Relaxed structures from a DFT study of H on O's site in a stack of monoclinic HfO2(001) between TaC(001) electrodes

They can include metastable forms and reference structures, such as a clean host or a free molecule. Learned potentials proposed many of the starting structures, and made any amorphous part.

A periodic cell (C65HHf60O119Ta65), relaxed in r2SCAN:
310
Lattice="11.465 0 0 0.1213 11.555 0 0.0955 0.932 28.1631" pbc="T T T"
Ta 11.407 0.475 0.033
C 10.929 2.711 0.036
C 3.885 3.553 0.014
C 1.266 5.364 0.012
Ta 5.212 8.566 0.037
Ta 9.808 9.385 0.018
Ta 2.656 10.27 -0.002
C 9.206 0.061 0.067
Ta 4.291 1.34 0.08
Ta 8.83 2.331 0.096
Ta 1.648 3.146 0.097
Ta 6.138 3.951 0.091
Ta 3.424 5.712 0.053
Ta 7.995 6.654 0.06
Ta 0.909 7.578 0.059
C 4.907 10.704 0.09
Ta 7.151 11.21 0.095
Ta 10.556 4.979 0.204
Ta 5.675 6.24 2.145
C 11.404 0.484 2.225
Ta 2.14 0.912 2.209
C 4.351 1.359 2.236
Ta 6.582 1.821 2.195
C 1.712 3.139 2.239
Ta 3.942 3.58 2.247
C 10.556 4.938 2.249
C 3.512 5.807 2.221
C 7.921 6.712 2.213
Ta 10.154 7.208 2.248
C 0.892 7.594 2.228
Ta 3.088 8.038 2.223
C 5.315 8.483 2.209
Ta 7.55 8.923 2.167
C 9.735 9.379 2.219
Ta 0.464 9.834 2.233
C 2.686 10.254 2.216
C 7.112 11.145 2.247
C 8.773 2.263 2.26
Ta 10.951 2.655 2.26
C 6.127 4.032 2.254
Ta 8.291 4.508 2.272
Ta 1.358 5.377 2.265
Ta 4.892 10.697 2.264
Ta 9.338 11.565 2.254
Ta 4.374 1.361 4.447
Ta 3.529 5.815 4.437
C 5.724 6.256 4.441
Ta 7.922 6.71 4.449
C 3.105 8.025 4.426
C 0.486 9.817 4.441
Ta 11.427 0.487 4.463
C 2.155 0.92 4.452
C 6.567 1.813 4.464
Ta 8.762 2.266 4.459
C 10.986 2.704 4.489
Ta 1.71 3.135 4.453
C 3.933 3.584 4.453
Ta 6.145 4.04 4.451
C 8.354 4.488 4.452
Ta 10.572 4.936 4.459
C 1.306 5.365 4.466
C 10.145 7.154 4.473
Ta 0.892 7.589 4.476
Ta 5.331 8.474 4.455
C 7.53 8.926 4.452
Ta 9.734 9.362 4.465
Ta 2.688 10.252 4.467
C 4.9 10.698 4.455
Ta 7.109 11.144 4.459
C 9.324 11.598 4.464
Ta 8.365 4.473 6.637
Ta 3.144 7.984 6.622
Ta 0.45 9.827 6.645
Ta 4.953 10.683 6.647
C 11.426 0.478 6.679
Ta 2.176 0.962 6.694
C 4.365 1.364 6.663
Ta 6.571 1.814 6.744
C 8.789 2.266 6.659
C 1.737 3.145 6.684
Ta 3.913 3.607 6.66
C 6.142 4.031 6.663
C 10.568 4.929 6.68
Ta 1.32 5.33 6.679
C 3.524 5.804 6.682
Ta 5.747 6.266 6.728
C 7.938 6.699 6.653
Ta 10.097 7.152 6.718
C 0.889 7.585 6.673
C 5.331 8.477 6.665
Ta 7.542 8.94 6.748
C 9.738 9.379 6.671
C 2.704 10.248 6.67
C 7.13 11.156 6.663
Ta 9.333 11.605 6.68
Ta 11.003 2.694 6.76
Ta 2.697 10.169 8.732
Ta 11.481 0.423 8.832
Ta 4.357 1.293 8.831
Ta 8.769 2.314 8.833
Ta 6.099 3.968 8.819
C 8.357 4.469 8.845
Ta 10.586 4.965 8.832
Ta 7.928 6.546 8.819
Ta 0.92 7.597 8.815
C 3.108 8.001 8.84
Ta 5.296 8.552 8.816
Ta 9.804 9.447 8.834
Ta 7.16 11.266 8.819
Ta 1.79 3.171 8.854
C 3.922 3.581 8.882
Ta 3.477 5.837 8.877
C 0.523 9.809 8.893
C 4.904 10.678 8.925
C 9.379 11.623 8.925
C 2.226 0.919 8.965
C 6.564 1.839 8.983
C 10.991 2.705 9.05
C 1.313 5.368 8.958
C 5.726 6.224 8.985
C 10.072 7.134 9.009
C 7.562 9.003 8.991
H 8.695 2.444 10.761
O 7.879 6.441 10.93
O 0.319 7.629 10.891
O 4.458 1.464 10.974
O 5.726 8.374 10.971
O 9.705 9.649 11.034
O 0.817 11.877 10.978
O 3.766 5.656 11.056
Hf 5.849 6.011 11.142
O 7.183 11.415 11.112
Hf 6.407 1.873 11.186
Hf 10.81 2.939 11.192
O 1.516 2.996 11.157
O 6.141 3.971 11.176
O 10.445 4.939 11.239
Hf 7.58 9.457 11.18
O 2.936 8.758 11.27
Hf 9.837 6.923 11.362
Hf 2.562 1.032 11.612
Hf 10.889 10.947 12.006
Hf 2.666 4.43 12.205
Hf 1.532 7.978 12.325
O 10.192 1.307 12.386
Hf 4.499 9.101 12.403
O 8.421 8.214 12.572
O 3.558 10.939 12.579
O 1.722 6.059 12.814
O 3.192 2.524 13.109
O 0.719 9.686 13.139
O 5.369 7.224 13.215
O 6.359 9.81 13.303
O 1.446 0.666 13.467
O 5.926 1.523 13.518
O 8.63 2.959 13.517
O 10.981 7.309 13.451
O 0.974 3.9 13.725
O 4.113 4.827 13.666
O 8.02 6.044 13.891
O 3.177 8.511 13.894
O 10.046 10.808 13.883
Hf 7.264 7.847 14.17
Hf 9.395 1.296 14.328
Hf 4.865 3.068 14.386
Hf 2.409 10.575 14.355
Hf 0.364 5.74 14.468
Hf 1.6 2.272 14.721
Hf 6.202 11.338 14.703
Hf 8.376 4.397 14.849
Hf 4.072 6.658 14.828
Hf 10.751 9.069 14.783
O 4.235 11.077 15.148
O 11.084 1.878 15.155
O 8.822 8.623 15.24
O 6.422 4.006 15.254
O 2.02 6.353 15.32
O 8.079 11.762 15.503
O 10.365 4.764 15.614
O 3.491 2.489 15.738
O 1.215 9.428 15.727
O 5.915 7.042 15.795
O 6.537 9.632 16.042
O 2.007 11.897 16.031
O 8.834 2.575 16.112
O 11.203 7.223 16.1
O 4.248 5.053 16.265
O 5.716 1.075 16.408
O 1.236 3.347 16.541
O 3.606 7.901 16.535
O 10.42 10.157 16.561
O 8.132 5.463 16.719
Hf 3.761 0.586 16.996
Hf 10.695 2.923 17
Hf 1.617 7.548 17.035
Hf 8.414 9.793 16.961
Hf 6.122 5.215 17.112
Hf 7.464 1.603 17.338
Hf 9.852 6.246 17.421
Hf 5.324 8.534 17.394
Hf 0.714 10.834 17.39
Hf 2.959 3.963 17.454
O 11.153 1.092 17.741
O 8.906 8.017 17.816
O 4.404 10.362 17.793
O 6.618 3.399 17.875
O 2.097 5.79 17.91
O 8.505 11.491 18.245
O 3.819 2.229 18.337
O 10.769 4.568 18.337
O 6.206 6.852 18.445
O 1.655 9.172 18.379
O 2.414 11.71 18.605
O 9.231 2.494 18.661
O 11.56 7.125 18.737
O 6.996 9.411 18.657
O 4.706 4.759 18.839
O 6.419 1.251 19.169
O 1.892 3.631 19.24
O 4.237 8.209 19.217
O 11.181 10.542 19.232
O 8.857 5.942 19.333
Hf 10.077 0.774 19.574
Hf 3.316 10.025 19.613
Hf 5.594 3.07 19.701
Hf 1.023 5.457 19.679
Hf 7.887 7.736 19.68
Hf 2.342 1.782 19.973
Hf 9.311 4.106 20.024
Hf 7.055 11.035 20.021
Hf 4.769 6.464 20.125
Hf 11.602 8.75 20.102
O 0.334 1.493 20.365
O 9.603 8.532 20.389
O 5.057 10.711 20.427
O 2.778 6.056 20.538
O 7.334 3.678 20.554
O 4.219 2.085 20.924
O 8.93 11.295 20.89
O 11.187 4.386 20.968
O 2.049 9.026 21.045
O 6.66 6.678 21.088
O 9.545 2.206 21.246
O 2.754 11.492 21.187
O 7.312 9.19 21.281
O 0.529 6.836 21.377
O 5.134 4.478 21.548
O 1.971 2.804 21.823
O 4.373 7.607 21.838
O 6.692 12.193 21.869
O 8.995 4.95 21.973
O 11.224 9.74 21.977
Hf 11.427 2.479 22.243
Hf 4.675 11.81 22.192
Hf 2.424 7.185 22.319
Hf 9.173 9.5 22.271
Hf 7.047 4.751 22.39
Hf 8.274 1.434 22.633
Hf 3.63 3.48 22.619
Hf 10.766 5.718 22.705
Hf 1.529 10.534 22.671
O 9.624 7.477 22.792
Hf 6.118 8.156 22.772
O 3.106 5.433 23.145
O 0.569 12.287 23.075
O 5.267 10.091 23.175
O 4.506 1.873 23.506
O 7.228 3.043 23.506
O 9.133 11.295 23.47
O 0.2 4.041 23.552
O 6.915 6.348 23.721
O 2.41 8.84 23.721
O 3.207 11.424 23.701
O 9.92 2.153 23.852
O 7.823 9.003 23.883
O 1.024 6.669 24.051
O 4.954 7.924 24.433
O 2.764 3.34 24.537
O 9.806 5.395 24.606
Hf 8.791 7.128 24.639
O 0.583 10.351 24.595
Hf 4.054 9.776 24.811
Hf 10.691 11.822 24.811
Hf 2.261 5.255 25.038
Hf 3.25 1.467 25.191
Hf 0.679 8.447 25.153
O 10.293 8.169 25.282
Hf 10.629 3.554 25.405
Hf 6.794 2.72 25.925
Hf 5.689 6.687 25.892
Hf 7.631 10.154 25.883
O 7.268 12.167 25.936
O 11.394 1.664 25.978
O 6.225 4.768 26.006
O 3.618 6.333 26.008
O 4.782 2.145 26.117
O 8.782 3.161 26.128
O 0.906 4.381 26.129
O 7.571 7.75 26.112
O 5.595 9.803 26.074
O 9.642 10.64 26.061
O 3.135 11.183 26.091
C 2.244 1.869 28.008
C 6.676 2.733 28.131
C 5.762 7.136 28.074
C 3.205 8.961 28.078
C 7.626 9.904 28.082
C 0.584 10.759 28.097
C 8.457 5.435 28.16
C 10.226 8.084 28.152

A periodic cell (C65HHf60O119Ta65), relaxed in r2SCAN:
310
Lattice="11.465 0 0 0.1213 11.555 0 0.0955 0.932 28.1631" pbc="T T T"
Ta 11.409 0.477 0.032
C 10.931 2.712 0.034
C 3.887 3.554 0.012
C 1.269 5.366 0.011
Ta 5.213 8.567 0.036
Ta 9.811 9.386 0.017
Ta 2.658 10.271 -0.002
C 9.208 0.061 0.065
Ta 4.294 1.34 0.078
Ta 8.832 2.333 0.095
Ta 1.65 3.147 0.095
Ta 6.139 3.952 0.089
Ta 3.426 5.713 0.052
Ta 7.998 6.654 0.059
Ta 0.911 7.579 0.058
C 4.909 10.705 0.09
Ta 7.154 11.21 0.094
Ta 10.559 4.98 0.203
Ta 5.677 6.241 2.143
C 11.407 0.485 2.223
Ta 2.142 0.914 2.207
C 4.354 1.359 2.235
Ta 6.585 1.822 2.192
C 1.714 3.14 2.236
Ta 3.945 3.581 2.245
C 10.558 4.939 2.248
C 3.514 5.809 2.219
C 7.923 6.713 2.213
Ta 10.157 7.21 2.247
C 0.895 7.595 2.229
Ta 3.09 8.039 2.224
C 5.317 8.485 2.208
Ta 7.553 8.924 2.166
C 9.737 9.38 2.22
Ta 0.465 9.835 2.231
C 2.689 10.255 2.216
C 7.115 11.147 2.245
C 8.775 2.264 2.257
Ta 10.954 2.656 2.258
C 6.129 4.033 2.252
Ta 8.293 4.51 2.27
Ta 1.361 5.377 2.265
Ta 4.896 10.698 2.263
Ta 9.341 11.564 2.254
Ta 4.377 1.361 4.445
Ta 6.149 4.042 4.449
C 8.357 4.489 4.449
Ta 3.532 5.817 4.436
C 5.727 6.258 4.44
Ta 7.925 6.712 4.447
C 3.108 8.027 4.426
C 0.49 9.819 4.442
Ta 11.431 0.486 4.46
C 2.158 0.921 4.451
C 6.57 1.814 4.462
Ta 8.764 2.268 4.455
C 10.989 2.704 4.485
Ta 1.713 3.135 4.45
C 3.936 3.586 4.45
Ta 10.574 4.939 4.456
C 1.309 5.367 4.464
C 10.148 7.155 4.475
Ta 0.894 7.593 4.479
Ta 5.334 8.475 4.454
C 7.533 8.927 4.452
Ta 9.738 9.362 4.467
Ta 2.691 10.254 4.466
C 4.903 10.699 4.454
Ta 7.111 11.144 4.458
C 9.327 11.598 4.461
Ta 8.37 4.474 6.634
Ta 3.146 7.986 6.621
Ta 4.956 10.684 6.645
C 11.429 0.479 6.673
Ta 2.181 0.962 6.695
C 4.368 1.365 6.661
Ta 6.573 1.815 6.741
C 8.792 2.267 6.654
C 1.741 3.146 6.678
Ta 3.918 3.609 6.656
C 6.146 4.033 6.66
C 10.572 4.93 6.678
Ta 1.322 5.332 6.676
C 3.527 5.806 6.68
Ta 5.752 6.268 6.727
C 7.942 6.7 6.654
Ta 10.1 7.153 6.723
C 0.892 7.586 6.676
C 5.335 8.478 6.665
Ta 7.546 8.941 6.75
C 9.741 9.38 6.674
Ta 0.452 9.83 6.65
C 2.706 10.249 6.672
C 7.133 11.157 6.662
Ta 9.333 11.605 6.675
Ta 11.006 2.695 6.752
Ta 2.699 10.172 8.735
Ta 11.48 0.434 8.826
Ta 4.364 1.295 8.829
Ta 8.771 2.311 8.829
Ta 1.801 3.175 8.847
Ta 6.102 3.968 8.816
C 8.36 4.467 8.841
Ta 10.591 4.956 8.832
Ta 7.932 6.543 8.82
Ta 0.922 7.596 8.817
C 3.111 8.003 8.839
Ta 5.299 8.554 8.818
Ta 9.809 9.457 8.838
Ta 7.158 11.267 8.818
C 3.928 3.583 8.876
Ta 3.483 5.841 8.873
C 0.528 9.816 8.909
C 4.907 10.679 8.925
C 9.381 11.627 8.912
C 2.231 0.918 8.971
C 6.568 1.841 8.981
C 10.998 2.706 9.031
C 1.317 5.369 8.954
C 5.73 6.225 8.984
C 10.073 7.129 9.018
C 7.567 9.005 8.993
H 8.702 2.436 10.755
O 7.882 6.421 10.931
O 0.312 7.62 10.897
O 0.631 0.443 10.972
O 4.46 1.47 10.972
O 5.733 8.373 10.97
O 9.703 9.706 11.038
O 1.544 3.014 11.139
O 3.768 5.653 11.053
Hf 5.849 6.01 11.142
O 7.178 11.416 11.105
Hf 6.414 1.875 11.184
Hf 10.844 2.89 11.176
O 6.142 3.97 11.17
O 10.459 4.898 11.232
Hf 7.592 9.461 11.181
O 2.94 8.74 11.27
Hf 9.843 6.876 11.36
Hf 2.563 1.04 11.599
Hf 10.9 10.962 12.023
Hf 2.677 4.43 12.211
Hf 1.532 7.97 12.325
O 10.152 1.306 12.402
Hf 4.501 9.1 12.398
O 8.438 8.207 12.561
O 3.547 10.935 12.565
O 1.73 6.055 12.82
O 3.191 2.514 13.109
O 0.724 9.682 13.133
O 5.372 7.22 13.21
O 6.367 9.806 13.301
O 1.433 0.661 13.455
O 5.924 1.513 13.517
O 8.588 2.945 13.533
O 10.986 7.297 13.456
O 0.976 3.894 13.72
O 4.123 4.819 13.67
O 8.024 6.034 13.879
O 3.182 8.513 13.894
O 10.05 10.805 13.894
Hf 7.272 7.836 14.156
Hf 9.382 1.294 14.339
Hf 2.407 10.572 14.349
Hf 4.869 3.056 14.389
Hf 0.368 5.731 14.473
Hf 1.596 2.265 14.719
Hf 6.201 11.331 14.704
Hf 4.075 6.657 14.829
Hf 10.748 9.061 14.782
Hf 8.371 4.392 14.853
O 4.232 11.077 15.141
O 11.079 1.881 15.154
O 8.818 8.619 15.238
O 6.416 4.005 15.262
O 2.023 6.351 15.322
O 8.076 11.756 15.511
O 10.362 4.76 15.613
O 3.486 2.489 15.738
O 1.213 9.426 15.723
O 5.917 7.043 15.791
O 6.533 9.636 16.047
O 2.004 11.895 16.024
O 8.831 2.574 16.121
O 11.203 7.218 16.103
O 4.245 5.058 16.27
O 5.712 1.08 16.403
O 1.234 3.349 16.537
O 3.606 7.901 16.535
O 10.419 10.149 16.563
O 8.13 5.464 16.719
Hf 3.758 0.586 16.993
Hf 10.695 2.921 17.001
Hf 1.618 7.546 17.035
Hf 8.412 9.792 16.962
Hf 6.12 5.215 17.114
Hf 7.459 1.601 17.341
Hf 9.85 6.244 17.422
Hf 5.323 8.534 17.393
Hf 0.712 10.831 17.387
Hf 2.956 3.962 17.453
O 11.151 1.089 17.74
O 8.905 8.015 17.817
O 4.402 10.363 17.79
O 6.619 3.399 17.88
O 2.095 5.789 17.912
O 8.503 11.489 18.247
O 3.817 2.228 18.335
O 10.768 4.567 18.337
O 6.204 6.852 18.446
O 1.654 9.172 18.377
O 2.412 11.71 18.602
O 9.232 2.492 18.664
O 11.559 7.124 18.739
O 6.995 9.41 18.658
O 4.705 4.758 18.841
O 6.415 1.249 19.169
O 1.889 3.63 19.238
O 4.235 8.21 19.216
O 11.18 10.54 19.231
O 8.855 5.94 19.334
Hf 10.077 0.772 19.575
Hf 3.314 10.026 19.611
Hf 5.594 3.071 19.703
Hf 1.022 5.456 19.68
Hf 7.887 7.735 19.68
Hf 2.341 1.781 19.971
Hf 9.31 4.104 20.025
Hf 7.054 11.033 20.022
Hf 4.768 6.465 20.125
Hf 11.601 8.749 20.101
O 0.333 1.491 20.365
O 9.602 8.531 20.389
O 5.056 10.71 20.427
O 2.778 6.056 20.538
O 7.334 3.675 20.558
O 4.217 2.084 20.923
O 8.929 11.294 20.891
O 11.185 4.385 20.969
O 2.049 9.025 21.044
O 6.658 6.677 21.088
O 9.545 2.204 21.247
O 2.753 11.492 21.186
O 7.311 9.189 21.282
O 0.529 6.835 21.378
O 5.134 4.476 21.549
O 1.97 2.804 21.822
O 4.373 7.607 21.838
O 6.691 12.193 21.869
O 8.995 4.949 21.975
O 11.224 9.739 21.977
Hf 11.427 2.478 22.243
Hf 4.674 11.81 22.192
Hf 2.424 7.185 22.319
Hf 9.173 9.5 22.271
Hf 7.047 4.75 22.392
Hf 8.274 1.433 22.634
Hf 3.628 3.479 22.618
Hf 10.765 5.717 22.706
Hf 1.529 10.534 22.67
O 9.623 7.476 22.792
Hf 6.117 8.155 22.772
O 3.106 5.432 23.144
O 0.568 12.286 23.074
O 5.267 10.091 23.175
O 4.506 1.873 23.506
O 7.228 3.042 23.509
O 9.133 11.294 23.471
O 0.2 4.04 23.551
O 6.915 6.348 23.722
O 2.411 8.84 23.721
O 3.207 11.424 23.7
O 9.92 2.153 23.852
O 7.823 9.003 23.884
O 1.025 6.669 24.052
O 4.954 7.925 24.433
O 2.763 3.339 24.537
O 9.806 5.395 24.607
Hf 8.791 7.128 24.639
O 0.584 10.351 24.596
Hf 4.054 9.776 24.811
Hf 10.693 11.822 24.81
Hf 2.263 5.255 25.038
Hf 3.25 1.467 25.192
Hf 0.68 8.447 25.153
O 10.294 8.169 25.281
Hf 10.63 3.554 25.405
Hf 6.796 2.721 25.922
Hf 5.691 6.688 25.891
Hf 7.632 10.155 25.882
O 7.27 12.168 25.936
O 11.397 1.664 25.976
O 6.227 4.768 26.006
O 3.62 6.333 26.007
O 4.784 2.145 26.115
O 8.783 3.162 26.127
O 0.908 4.383 26.128
O 7.573 7.751 26.112
O 5.597 9.804 26.073
O 9.643 10.639 26.061
O 3.136 11.183 26.091
C 2.247 1.869 28.005
C 6.678 2.733 28.129
C 5.764 7.137 28.073
C 3.207 8.962 28.077
C 7.628 9.905 28.082
C 0.586 10.759 28.097
C 8.46 5.437 28.158
C 10.229 8.085 28.151

A periodic cell (C65HHf60O119Ta65), relaxed in r2SCAN:
310
Lattice="11.465 0 0 0.1213 11.555 0 0.0955 0.932 28.1631" pbc="T T T"
Ta 11.414 0.475 0.032
C 10.935 2.711 0.034
C 3.891 3.554 0.013
C 1.273 5.365 0.012
Ta 5.218 8.566 0.037
Ta 9.815 9.385 0.018
Ta 2.663 10.27 -0.001
C 9.213 0.06 0.065
Ta 4.299 1.339 0.078
Ta 8.835 2.331 0.095
Ta 1.656 3.147 0.095
Ta 6.143 3.951 0.09
Ta 3.431 5.714 0.053
Ta 8.002 6.654 0.06
Ta 0.915 7.578 0.059
C 4.913 10.704 0.091
Ta 7.159 11.21 0.095
Ta 10.563 4.979 0.203
Ta 5.682 6.24 2.145
C 11.411 0.484 2.223
Ta 2.147 0.912 2.206
C 4.358 1.359 2.235
Ta 6.588 1.822 2.193
C 1.719 3.139 2.236
Ta 3.949 3.58 2.245
C 10.563 4.939 2.248
C 3.519 5.808 2.22
C 7.928 6.713 2.214
Ta 10.162 7.21 2.248
C 0.899 7.595 2.231
Ta 3.094 8.039 2.225
C 5.322 8.484 2.209
Ta 7.558 8.922 2.168
C 9.742 9.38 2.222
Ta 0.47 9.834 2.232
C 2.693 10.254 2.219
C 7.119 11.146 2.246
C 8.78 2.264 2.257
Ta 10.959 2.655 2.257
C 6.134 4.033 2.252
Ta 8.297 4.51 2.271
Ta 1.366 5.377 2.265
Ta 4.9 10.697 2.264
Ta 9.345 11.563 2.255
Ta 4.38 1.36 4.445
Ta 1.718 3.136 4.45
C 3.941 3.585 4.45
Ta 6.154 4.041 4.449
C 8.362 4.489 4.45
Ta 3.537 5.817 4.437
C 5.732 6.258 4.441
Ta 7.93 6.711 4.449
C 3.113 8.026 4.428
C 0.494 9.818 4.446
Ta 11.436 0.486 4.461
C 2.163 0.92 4.452
C 6.575 1.813 4.462
Ta 8.769 2.267 4.454
C 10.994 2.704 4.482
Ta 10.579 4.937 4.456
C 1.314 5.367 4.464
C 10.153 7.154 4.477
Ta 0.899 7.592 4.481
Ta 5.338 8.475 4.457
C 7.538 8.926 4.455
Ta 9.743 9.362 4.469
Ta 2.696 10.252 4.468
C 4.907 10.698 4.455
Ta 7.115 11.143 4.459
C 9.332 11.598 4.46
Ta 8.375 4.474 6.634
Ta 3.149 7.987 6.624
Ta 4.96 10.684 6.646
C 11.434 0.479 6.67
Ta 2.187 0.959 6.699
C 4.373 1.364 6.661
Ta 6.576 1.815 6.741
C 8.797 2.266 6.652
Ta 11.013 2.695 6.747
C 1.748 3.146 6.676
Ta 3.924 3.607 6.654
C 6.151 4.032 6.66
C 10.577 4.929 6.679
Ta 1.327 5.333 6.676
C 3.532 5.806 6.68
Ta 5.757 6.266 6.729
C 7.948 6.699 6.657
Ta 10.106 7.152 6.727
C 0.896 7.585 6.679
C 5.34 8.477 6.668
C 9.746 9.379 6.678
Ta 0.457 9.83 6.656
C 2.71 10.249 6.676
C 7.138 11.155 6.662
Ta 9.337 11.603 6.672
Ta 7.553 8.939 6.752
Ta 2.704 10.173 8.741
Ta 11.482 0.44 8.823
Ta 4.372 1.297 8.829
Ta 8.775 2.306 8.827
Ta 1.812 3.177 8.844
Ta 6.108 3.967 8.817
C 8.367 4.465 8.839
Ta 10.597 4.947 8.834
Ta 7.939 6.541 8.824
Ta 0.924 7.594 8.821
C 3.117 8.002 8.841
Ta 5.304 8.553 8.82
Ta 9.815 9.463 8.844
Ta 7.159 11.264 8.818
C 3.935 3.583 8.874
Ta 3.489 5.84 8.873
C 0.534 9.82 8.926
C 4.913 10.678 8.927
C 9.383 11.629 8.905
C 2.237 0.915 8.983
C 6.574 1.84 8.982
C 11.006 2.705 9.014
C 1.323 5.368 8.95
C 5.735 6.224 8.985
C 10.079 7.123 9.022
C 7.575 9.006 8.997
H 8.716 2.433 10.751
O 7.888 6.406 10.935
O 0.31 7.608 10.904
O 0.575 0.543 10.971
O 4.463 1.473 10.973
O 5.741 8.371 10.972
O 9.705 9.747 11.045
O 1.569 3.026 11.127
O 3.771 5.647 11.054
Hf 5.853 6.008 11.142
O 7.176 11.414 11.104
Hf 6.419 1.873 11.186
Hf 10.87 2.84 11.161
O 6.147 3.967 11.168
O 10.475 4.864 11.229
Hf 7.605 9.462 11.185
O 2.945 8.725 11.273
Hf 9.852 6.834 11.366
Hf 2.564 1.046 11.588
Hf 10.912 10.973 12.039
Hf 2.686 4.428 12.219
Hf 1.534 7.962 12.327
O 10.121 1.302 12.418
Hf 4.505 9.098 12.396
O 8.452 8.2 12.557
O 3.54 10.932 12.557
O 1.741 6.052 12.83
O 3.191 2.504 13.113
O 0.727 9.674 13.133
O 5.375 7.215 13.209
O 6.373 9.801 13.303
O 1.42 0.653 13.444
O 5.921 1.501 13.518
O 10.988 7.283 13.461
O 8.545 2.925 13.551
O 0.983 3.888 13.721
O 4.133 4.81 13.676
O 8.028 6.022 13.873
O 3.187 8.512 13.897
O 10.055 10.799 13.903
Hf 7.279 7.825 14.147
Hf 2.407 10.567 14.345
Hf 9.372 1.288 14.35
Hf 4.872 3.043 14.393
Hf 0.372 5.721 14.478
Hf 1.594 2.257 14.718
Hf 6.2 11.323 14.707
Hf 4.078 6.654 14.83
Hf 10.747 9.052 14.784
Hf 8.367 4.384 14.857
O 4.231 11.075 15.139
O 11.075 1.881 15.154
O 8.815 8.612 15.24
O 6.411 4.002 15.272
O 2.026 6.348 15.327
O 8.074 11.747 15.521
O 10.36 4.753 15.614
O 3.484 2.485 15.74
O 1.213 9.422 15.722
O 5.92 7.04 15.791
O 2.002 11.891 16.02
O 8.831 2.57 16.13
O 11.204 7.212 16.107
O 6.53 9.636 16.054
O 4.244 5.06 16.277
O 5.709 1.082 16.401
O 1.234 3.347 16.535
O 3.607 7.898 16.536
O 10.419 10.139 16.566
O 8.128 5.462 16.72
Hf 3.756 0.585 16.992
Hf 10.696 2.918 17.003
Hf 1.619 7.543 17.037
Hf 8.411 9.788 16.964
Hf 6.119 5.212 17.117
Hf 7.457 1.597 17.346
Hf 9.849 6.24 17.424
Hf 5.323 8.531 17.394
Hf 0.711 10.827 17.386
Hf 2.955 3.96 17.453
O 11.15 1.084 17.739
O 8.904 8.011 17.819
O 4.402 10.361 17.79
O 6.621 3.397 17.885
O 2.095 5.787 17.914
O 3.817 2.225 18.336
O 10.768 4.564 18.339
O 8.503 11.485 18.252
O 6.204 6.85 18.448
O 1.656 9.17 18.378
O 2.411 11.709 18.6
O 9.233 2.488 18.669
O 11.56 7.121 18.742
O 6.996 9.406 18.661
O 4.706 4.755 18.845
O 6.413 1.245 19.172
O 1.888 3.627 19.238
O 4.235 8.208 19.218
O 11.182 10.537 19.232
O 8.855 5.936 19.336
Hf 10.078 0.769 19.577
Hf 3.315 10.024 19.611
Hf 5.595 3.069 19.707
Hf 1.023 5.454 19.681
Hf 7.888 7.732 19.682
Hf 2.342 1.779 19.972
Hf 9.311 4.101 20.028
Hf 7.056 11.03 20.024
Hf 4.769 6.463 20.126
Hf 11.603 8.746 20.102
O 0.334 1.489 20.366
O 9.604 8.529 20.39
O 5.057 10.707 20.428
O 2.779 6.053 20.54
O 7.335 3.67 20.562
O 4.218 2.081 20.924
O 8.931 11.291 20.893
O 11.186 4.383 20.97
O 2.05 9.023 21.045
O 6.66 6.674 21.09
O 2.754 11.49 21.185
O 9.547 2.201 21.25
O 7.313 9.187 21.283
O 0.531 6.833 21.38
O 5.136 4.474 21.552
O 1.971 2.802 21.822
O 4.374 7.605 21.84
O 6.693 12.191 21.87
O 8.996 4.946 21.977
O 11.226 9.737 21.979
Hf 11.428 2.476 22.244
Hf 4.676 11.808 22.192
Hf 2.425 7.183 22.321
Hf 9.175 9.498 22.273
Hf 7.048 4.748 22.395
Hf 8.275 1.431 22.637
Hf 3.63 3.477 22.619
Hf 10.767 5.715 22.707
Hf 1.531 10.532 22.671
O 9.624 7.474 22.793
Hf 6.12 8.153 22.773
O 3.109 5.431 23.145
O 0.57 12.284 23.074
O 5.269 10.089 23.175
O 4.508 1.871 23.506
O 7.23 3.04 23.513
O 9.135 11.292 23.473
O 0.202 4.038 23.552
O 6.917 6.346 23.724
O 2.413 8.838 23.722
O 3.209 11.422 23.701
O 9.922 2.151 23.854
O 7.825 9.001 23.884
O 1.029 6.667 24.053
O 4.957 7.924 24.434
O 2.766 3.338 24.538
O 9.81 5.393 24.608
Hf 8.794 7.126 24.64
O 0.587 10.35 24.597
Hf 4.058 9.775 24.812
Hf 10.696 11.82 24.812
Hf 2.267 5.254 25.039
Hf 3.254 1.465 25.192
Hf 0.684 8.445 25.154
O 10.298 8.168 25.281
Hf 10.634 3.553 25.407
Hf 6.8 2.72 25.922
Hf 5.695 6.687 25.892
Hf 7.636 10.153 25.883
O 7.274 12.167 25.936
O 11.402 1.663 25.976
O 6.231 4.768 26.006
O 3.623 6.333 26.008
O 4.788 2.144 26.116
O 8.787 3.16 26.128
O 0.912 4.382 26.129
O 7.577 7.751 26.113
O 5.601 9.803 26.074
O 9.647 10.637 26.062
O 3.14 11.182 26.092
C 2.252 1.868 28.005
C 6.682 2.732 28.13
C 5.768 7.137 28.074
C 3.211 8.961 28.078
C 7.632 9.904 28.083
C 0.591 10.758 28.098
C 8.464 5.436 28.158
C 10.233 8.084 28.152
